Relaxed structures: P6/mmm YSi2(10-10) on F-43m ZnS(110)

4 cells of YSi2(10-10) on 3 of ZnS(110), with [0001] along [1-10]; the film is strained by −1.0% and −4.5% in the plane and +2.6% along its normal. The learned potential PET-MAD placed the film on the substrate, for up to three pairs of terminations. DFT then relaxed up to 6 Å on each side of the interface, with the rest of the substrate held and the rest of the film rigid, and the same atoms of each slab alone.

The interface (30 S, 32 Si, 16 Y and 30 Zn atoms), relaxed in r2SCAN+rVV10:
108
Lattice="3.7975 0 0 0 16.1114 0 0 0 46.08" pbc="T T F"
S 3.796 4.121 6.88
S 3.796 9.491 6.88
S 3.796 14.861 6.88
Zn 1.896 3.067 7.445
Zn 1.896 8.438 7.445
Zn 1.896 13.809 7.445
Zn 0.002 5.366 8.82
Zn 0.002 10.737 8.82
Zn 0.002 16.107 8.82
S 1.9 1.343 8.922
S 1.9 6.714 8.922
S 1.9 12.084 8.922
Zn 1.9 2.696 10.828
S 0.001 4.047 10.779
Zn 1.9 8.066 10.828
S 0.001 9.418 10.779
Zn 1.9 13.437 10.828
S 0.001 14.788 10.779
Zn 0 0 12.698
S 1.899 1.343 12.698
Zn 0 5.37 12.698
S 1.899 6.713 12.698
Zn 0 10.741 12.698
S 1.899 12.084 12.698
Zn 1.899 2.685 14.597
S 0 4.028 14.597
Zn 1.899 8.056 14.597
S 0 9.398 14.597
Zn 1.899 13.426 14.597
S 0 14.769 14.597
Zn 0 0 16.496
S 1.899 1.343 16.496
Zn 0 5.37 16.496
S 1.899 6.713 16.496
Zn 0 10.741 16.496
S 1.899 12.084 16.496
Zn 1.899 2.685 18.395
S 0 4.028 18.395
Zn 1.899 8.056 18.395
S 0 9.398 18.395
Zn 1.899 13.426 18.395
S 0 14.769 18.395
S 1.898 6.702 20.247
S 1.898 1.311 20.288
Zn 3.796 5.4 20.25
Zn 3.797 10.777 20.282
S 1.898 12.129 20.338
Zn 3.796 16.062 20.341
Zn 1.897 2.773 22.097
S 3.796 4.093 22.14
Zn 1.896 8.04 22.127
S 3.795 9.329 22.095
Zn 1.897 13.373 22.341
S 3.795 14.758 22.339
Zn 3.796 0.383 23.868
Zn 3.795 5.515 23.959
S 1.897 1.638 24.067
S 1.896 6.793 24.062
Zn 3.794 10.501 24.078
S 1.895 11.804 24.076
Si 3.792 8.887 25.99
Si 3.792 4.571 26.257
Si 3.792 13.156 26.331
Si 3.792 0.673 26.488
Y 1.894 6.86 26.932
Y 1.894 11.043 26.874
Y 1.893 2.704 27.415
Y 1.893 14.908 27.656
Si 3.792 8.945 28.272
Si 3.792 4.929 28.482
Si 3.792 12.81 28.576
Si 3.792 0.781 28.739
Si 3.792 6.986 29.592
Si 3.792 10.793 29.709
Si 3.792 2.902 29.752
Si 3.792 14.804 29.84
Y 1.893 8.808 30.947
Y 1.893 0.79 31.036
Y 1.893 4.882 30.961
Y 1.893 12.801 31.025
Si 3.792 2.771 32.1
Si 3.792 6.799 32.1
Si 3.792 10.826 32.1
Si 3.792 14.854 32.1
Si 3.792 0.757 33.326
Si 3.792 4.785 33.326
Si 3.792 8.812 33.326
Si 3.792 12.84 33.326
Y 1.893 2.771 34.451
Y 1.893 6.799 34.451
Y 1.893 10.826 34.451
Y 1.893 14.854 34.451
Si 3.793 0.755 35.663
Si 3.793 4.783 35.663
Si 3.793 8.811 35.663
Si 3.793 12.839 35.663
Si 3.793 2.769 36.896
Si 3.793 6.797 36.896
Si 3.793 10.825 36.896
Si 3.793 14.853 36.896
Y 1.894 0.756 38.091
Y 1.894 4.784 38.091
Y 1.894 8.812 38.091
Y 1.894 12.839 38.091
Si 3.792 2.768 39.189
Si 3.792 6.796 39.189
Si 3.792 10.823 39.189
Si 3.792 14.851 39.189

The strained slab of P6/mmm YSi2(10-10) alone (32 Si and 16 Y atoms), relaxed in r2SCAN+rVV10:
48
Lattice="3.7975 0 0 0 16.1114 0 0 0 26.88" pbc="T T F"
Si 3.791 0.813 7.011
Si 3.791 4.841 7.011
Si 3.791 8.869 7.011
Si 3.791 12.897 7.011
Y 1.892 2.827 8.12
Y 1.892 6.855 8.12
Y 1.892 10.883 8.119
Y 1.892 14.911 8.119
Si 3.791 0.813 9.287
Si 3.791 4.841 9.287
Si 3.791 8.869 9.286
Si 3.791 12.897 9.286
Si 3.791 2.827 10.494
Si 3.791 6.855 10.494
Si 3.791 10.883 10.494
Si 3.791 14.911 10.494
Y 1.892 0.814 11.719
Y 1.892 4.842 11.719
Y 1.892 8.87 11.719
Y 1.892 12.897 11.719
Si 3.791 2.828 12.827
Si 3.791 6.856 12.827
Si 3.791 10.883 12.827
Si 3.791 14.911 12.827
Si 3.791 0.814 14.054
Si 3.791 4.841 14.054
Si 3.791 8.869 14.054
Si 3.791 12.897 14.054
Y 1.892 2.828 15.179
Y 1.892 6.855 15.179
Y 1.892 10.883 15.179
Y 1.892 14.911 15.179
Si 3.792 0.812 16.391
Si 3.792 4.84 16.391
Si 3.792 8.868 16.391
Si 3.792 12.895 16.391
Si 3.792 2.826 17.623
Si 3.792 6.854 17.623
Si 3.792 10.882 17.623
Si 3.792 14.909 17.623
Y 1.893 0.813 18.818
Y 1.893 4.841 18.818
Y 1.893 8.868 18.818
Y 1.893 12.896 18.818
Si 3.791 2.825 19.916
Si 3.791 6.852 19.916
Si 3.791 10.88 19.916
Si 3.791 14.908 19.916
